Relaxed surfaces of LaCuRe2O6 (R32)

Miller indices refer to the conventional cell with roughly a = 5.5 Å, c = 13.4 Å. A slab's termination, or an adsorbate's site, needn't be the most stable one. Unless it was free, the lattice is the bulk crystal's, which may come from another functional.

A (0001) slab (6 Cu, 6 La, 36 O and 12 Re atoms, net moment 0.1 μB), relaxed in r2SCAN with the first 22 atoms held:
60
Lattice="5.4815 0 0 0 9.4942 0 0 0 29.1947" pbc="T T F"
Re 0 3.165 12.338
Re 2.741 7.912 12.338
O 0.394 1.582 13.476
La 2.741 1.582 13.476
O 3.914 3.615 13.476
O 1.173 4.297 13.476
La 0 6.329 13.476
O 3.135 6.329 13.476
O 1.173 8.362 13.476
O 3.914 9.044 13.476
Re 0 0 14.614
Re 2.741 4.747 14.614
O 1.662 0.286 15.735
O 4.403 1.296 15.735
Cu 0 3.165 15.735
O 2.158 3.165 15.735
O 4.403 5.033 15.735
O 1.662 6.043 15.735
Cu 2.741 7.912 15.735
O 4.899 7.912 15.735
Re 2.741 1.582 16.856
Re 0 6.329 16.856
O 0.209 1.689 7.387
Re 0.45 0.487 8.643
O 2.936 2.722 8.695
Cu 2.576 4.504 8.73
O 1.073 5.523 8.796
O 4.017 5.787 8.908
La 2.691 7.684 9.029
La 5.225 3.438 9.117
O 0.293 8.065 9.065
O 3.776 0.245 9.16
Re 2.315 1.329 9.813
Re 5.462 6.392 10.126
O 1.492 2.607 11.07
Cu 0.118 0.438 11.231
O 5.17 4.774 11.223
O 1.535 6.848 11.231
O 4.261 7.442 11.238
O 4.321 1.935 11.323
O 2.142 9.49 11.339
La 5.402 9.462 17.675
O 1.199 7.547 17.905
O 2.984 0.023 18.044
O 1.095 2.072 17.958
O 0.522 4.949 17.972
O 3.914 6.818 17.987
O 4.01 2.482 18.167
La 2.952 4.604 18.485
Re 2.719 7.929 19.187
Re 0.009 2.539 19.546
O 4.639 4.191 20.146
Cu 0.523 5.469 20.126
O 2.144 6.379 20.073
O 1.635 3.275 20.182
O 4.283 8.452 20.193
Re 0.037 0.289 20.591
O 1.817 9.164 20.604
Cu 2.338 1.586 20.67
O 4.278 1.776 20.912

A (01-12) slab (3 Cu, 3 La, 18 O and 6 Re atoms), relaxed in r2SCAN:
30
Lattice="5.4815 0 0 0 5.5163 0 0 0 27.3141" pbc="T T F"
O 0.295 1.081 6.999
O 3.832 3.498 7.602
Re 5.179 2.453 7.938
Cu 1.26 0.284 8.32
O 0.054 2.772 9.731
O 2.268 5.307 9.722
La 2.574 3.016 9.823
O 3.679 1.656 11.442
O 4.139 4.395 11.499
Re 2.559 0.052 11.696
Re 5.268 2.805 11.722
O 0.954 1.198 11.849
O 1.471 3.878 12.096
O 2.861 0.085 13.654
La 5.265 0.085 13.655
Cu 2.248 2.843 13.654
O 4.825 2.844 13.654
O 1.472 1.808 15.213
O 0.954 4.489 15.462
Re 2.559 0.118 15.613
Re 5.269 2.881 15.586
O 4.14 1.292 15.809
O 3.68 4.03 15.868
La 2.574 2.671 17.486
O 2.269 0.38 17.587
O 0.053 2.913 17.578
Cu 1.26 5.403 18.987
Re 5.176 3.235 19.37
O 3.833 2.186 19.708
O 0.287 4.611 20.306

A (0001) slab (3 Cu, 3 La, 18 O and 6 Re atoms, net moment 0.5 μB), relaxed in r2SCAN with the first 10 atoms held:
30
Lattice="5.4815 0 0 -2.7407 4.7471 0 0 0 28.0568" pbc="T T F"
O 3.914 0.45 12.338
O 1.173 1.133 12.338
La 0 3.165 12.338
O 3.135 3.165 12.338
Re 2.741 1.582 13.476
Cu 0 0 14.597
O 2.158 0 14.597
O -1.079 1.869 14.597
O 1.662 2.878 14.597
Re 0 3.165 15.719
Cu 2.741 1.582 7.695
O 0.978 2.054 7.715
O -1.451 2.874 7.714
O 0.473 4.567 7.715
La 0 0 8.021
Re 0 3.165 8.941
O -0.328 1.596 10.071
O 1.523 3.665 10.071
O -1.195 4.233 10.071
Re 0 0 11.184
La 2.747 1.601 16.588
O 0.343 1.528 16.848
O 1.256 4.333 16.821
O -1.478 3.637 16.999
Re -2.709 4.702 18.132
O 1.903 3.037 19.095
O 4.11 1.135 19.186
Cu -0.032 2.662 19.269
Re 2.243 1.171 19.453
O -1.371 4.297 19.663

A (01-15) slab (5 Cu, 5 La, 30 O and 10 Re atoms, net moment 0.2 μB), relaxed in r2SCAN with the first 18 atoms held:
50
Lattice="5.4815 0 0 2.7407 9.111 0 0 0 27.2413" pbc="T T F"
O 7.143 5.85 11.602
Re 2.741 7.532 11.932
O 3.914 9.079 12.359
Cu 2.741 4.227 12.528
O 4.899 4.227 12.528
O 6.655 8.487 12.698
Re 2.741 0.923 13.124
O 1.662 2.605 13.455
O 3.135 6.722 13.705
La 5.481 6.722 13.705
O 4.403 1.728 13.956
Re 5.481 3.409 14.287
O 6.655 4.957 14.713
O 2.158 0.105 14.882
Cu 5.481 0.105 14.882
O 3.914 4.364 15.052
Re 2.741 5.912 15.478
O 7.143 7.593 15.809
O 2.841 7.764 7.367
O 2.251 3.47 7.891
Cu 6.027 2.716 8.06
Re 2.974 9.042 8.574
La 2.572 5.64 8.794
O 4.68 1.662 8.876
O 1.91 0.712 9.148
O 5.845 6.183 9.086
Cu 5.381 8.035 9.299
Re 2.884 2.505 9.546
O 3.983 4.093 9.92
O 7.711 8.381 10.155
O 1.286 3.524 10.345
Re 5.481 5.104 10.762
O 4.311 6.607 11.183
O 3.161 1.706 11.346
La 5.517 1.857 11.522
O 5.878 2.464 16.011
La 2.75 2.618 16.078
O 4.329 6.828 16.302
Re 5.545 8.351 16.748
O 4.009 0.802 16.983
O 2.213 5.088 17.213
O 1.185 0.05 17.767
Re 5.49 1.722 17.815
Cu 6.007 4.914 18.065
O 6.218 7.493 18.331
La 2.998 7.037 18.402
O 2.408 2.604 18.629
Re 4.083 3.063 19.071
O 4.476 4.859 19.192
O 5.122 1.632 19.776

A (01-15) slab (5 Cu, 5 La, 30 O and 10 Re atoms, net moment 1 μB), relaxed in r2SCAN with the first 18 atoms held:
50
Lattice="5.4815 0 0 2.7407 9.111 0 0 0 27.2413" pbc="T T F"
O 7.143 5.85 11.602
Re 2.741 7.532 11.932
O 3.914 9.079 12.359
Cu 2.741 4.227 12.528
O 4.899 4.227 12.528
O 6.655 8.487 12.698
Re 2.741 0.923 13.124
O 1.662 2.605 13.455
O 3.135 6.722 13.705
La 5.481 6.722 13.705
O 4.403 1.728 13.956
Re 5.481 3.409 14.287
O 6.655 4.957 14.713
O 2.158 0.105 14.882
Cu 5.481 0.105 14.882
O 3.914 4.364 15.052
Re 2.741 5.912 15.478
O 7.143 7.593 15.809
O 2.736 7.701 7.318
O 2.199 3.417 7.869
Cu 5.982 2.643 8.016
Re 2.867 9.01 8.496
La 2.505 5.615 8.722
O 4.596 1.664 8.868
O 5.815 6.233 9.106
O 1.773 0.753 9.316
Cu 5.29 8.084 9.284
Re 2.839 2.512 9.545
O 3.953 4.125 9.9
O 7.788 8.438 10.213
O 1.256 3.559 10.325
Re 5.461 5.118 10.758
O 4.311 6.605 11.235
O 3.182 1.757 11.378
La 5.537 1.802 11.405
O 5.875 2.468 16.018
La 2.753 2.595 16.026
O 4.329 6.833 16.305
Re 5.539 8.35 16.745
O 4.005 0.79 16.989
O 2.199 5.103 17.22
O 1.175 0.048 17.75
Re 5.484 1.731 17.807
Cu 5.988 4.913 18.06
O 6.193 7.495 18.325
La 2.987 7.036 18.394
O 2.373 2.596 18.585
Re 4.045 3.063 19.045
O 4.452 4.855 19.183
O 5.076 1.64 19.769

A (02-21) slab (5 Cu, 5 La, 30 O and 10 Re atoms, net moment 0.3 μB), relaxed in r2SCAN with the first 18 atoms held:
50
Lattice="5.4815 0 0 -2.7407 9.174 0 0 0 27.0831" pbc="T T F"
Cu 0 6.676 11.663
O 2.158 6.676 11.663
Re 2.741 0.848 12.249
O 4.403 2.002 12.16
O -1.567 8.823 12.496
O 0.394 4.178 12.832
La 2.741 4.178 12.832
O 1.173 8.706 13.168
Re 2.741 7.507 13.415
O -1.079 6.353 13.504
Cu 0 1.679 14.001
O 2.158 1.679 14.001
O 1.662 6.179 14.498
Re 0 5.025 14.587
O 3.914 3.827 14.834
O -2.347 8.355 15.17
La 0 8.355 15.17
O 1.173 3.709 15.506
O 0.055 7.625 7.174
O 3.168 5.153 8.247
La -0.082 5.448 8.278
O 1.989 0.957 8.376
Re 0.389 8.695 8.547
Cu 3.488 2.029 8.701
O 1.63 7.258 9.129
O -0.341 2.516 9.303
Re 2.714 5.843 9.961
O 1.142 4.668 10.139
O -1.182 6.88 10.078
La 0.376 0.184 10.16
O 3.257 0.027 10.473
O 3.847 4.419 10.786
Re -0.002 3.309 11.058
O 1.595 2.157 11.322
Re 2.718 2.536 15.727
O 4.388 1.342 15.763
O -0.353 5.958 16.272
Cu 2.258 6.237 16.448
O 1.618 1.215 16.786
Re 5.442 0.021 16.934
O 1.297 7.919 17.107
La -0.105 3.157 17.519
O 2.811 3.424 17.589
O -1.458 8.038 17.808
Cu 3.005 0.867 18.114
Re -0.848 6.307 18.137
O 4.855 1.088 18.469
Re 2.694 5.052 18.543
O 0.759 5.141 18.658
O -1.58 5.805 19.839

A (01-15) slab (10 Cu, 10 La, 60 O and 20 Re atoms, net moment 4 μB), relaxed in r2SCAN with the first 36 atoms held:
100
Lattice="5.4815 0 0 0 18.2221 0 0 0 27.4106" pbc="T T F"
O 1.662 5.85 11.602
O 4.403 14.961 11.602
Re 2.741 7.532 11.932
Re 0 16.643 11.932
O 3.914 9.079 12.359
O 1.173 18.19 12.359
Cu 2.741 4.227 12.528
O 4.899 4.227 12.528
Cu 0 13.339 12.528
O 2.158 13.339 12.528
O 1.173 8.487 12.698
O 3.914 17.598 12.698
Re 2.741 0.923 13.124
Re 0 10.034 13.124
O 1.662 2.605 13.455
O 4.403 11.716 13.455
La 0 6.722 13.705
O 3.135 6.722 13.705
O 0.394 15.833 13.705
La 2.741 15.833 13.705
O 4.403 1.728 13.956
O 1.662 10.839 13.956
Re 0 3.409 14.287
Re 2.741 12.52 14.287
O 1.173 4.957 14.713
O 3.914 14.068 14.713
Cu 0 0.105 14.882
O 2.158 0.105 14.882
Cu 2.741 9.216 14.882
O 4.899 9.216 14.882
O 3.914 4.364 15.052
O 1.173 13.475 15.052
Re 2.741 5.912 15.478
Re 0 15.023 15.478
O 1.662 7.593 15.809
O 4.403 16.705 15.809
O 4.508 11.107 7.838
O 2.308 3.613 8.031
Cu 0.536 2.952 8.205
O 4.234 8.158 8.412
O 1.285 16.854 8.406
O 2.332 0.811 8.736
Re 3.504 9.788 8.743
Re 0.482 0.321 8.85
O 4.646 1.835 8.893
O 1.87 10.638 8.976
O 0.539 5.941 9.072
La 2.851 6.055 9.051
La 0.144 14.982 9.132
O 3.297 15.106 9.108
Cu 3.04 17.075 9.208
Cu 0.341 8.165 9.426
Re 2.866 2.554 9.496
Re 5.469 11.441 9.51
O 1.276 13.099 9.896
O 3.931 4.154 10.03
O 2.173 8.232 10.09
O 4.86 17.474 10.083
O 4.046 12.65 10.181
O 1.282 3.489 10.443
Re 0.05 5.072 10.741
Re 2.798 14.117 10.71
O 4.336 6.603 11.152
O 1.575 15.636 11.178
O 3.094 1.703 11.295
O 0.381 10.918 11.413
La 5.469 1.843 11.52
La 2.733 10.939 11.47
O 0.427 2.463 16.017
La 2.784 2.54 16.014
La 0.068 11.63 15.987
O 3.193 11.605 16.036
O 1.517 16.019 16.228
O 4.329 6.834 16.304
Re 0.064 8.375 16.728
Re 2.726 17.477 16.689
O 1.274 9.94 17.108
O 4.063 0.668 17.222
O 2.171 5.163 17.238
O 5.056 14.162 17.223
O 3.909 9.268 17.593
O 1.252 0.239 17.705
Re 5.454 1.883 17.821
Re 2.858 10.891 17.883
O 1.795 12.685 17.942
Cu 0.459 5.016 18.075
Cu 2.591 14.443 18.069
O 3.111 16.302 18.277
La 5.406 16.646 18.324
La 2.925 7.112 18.352
O 0.666 7.505 18.364
O 2.307 2.71 18.525
O 4.6 11.772 18.462
Re 0.199 13.512 18.919
Re 3.98 3.156 19.043
O 4.395 4.939 19.216
Cu 0.502 10.939 19.449
O 2.312 10.53 19.594
O 4.956 1.767 19.831
O 0.088 14.832 20.084
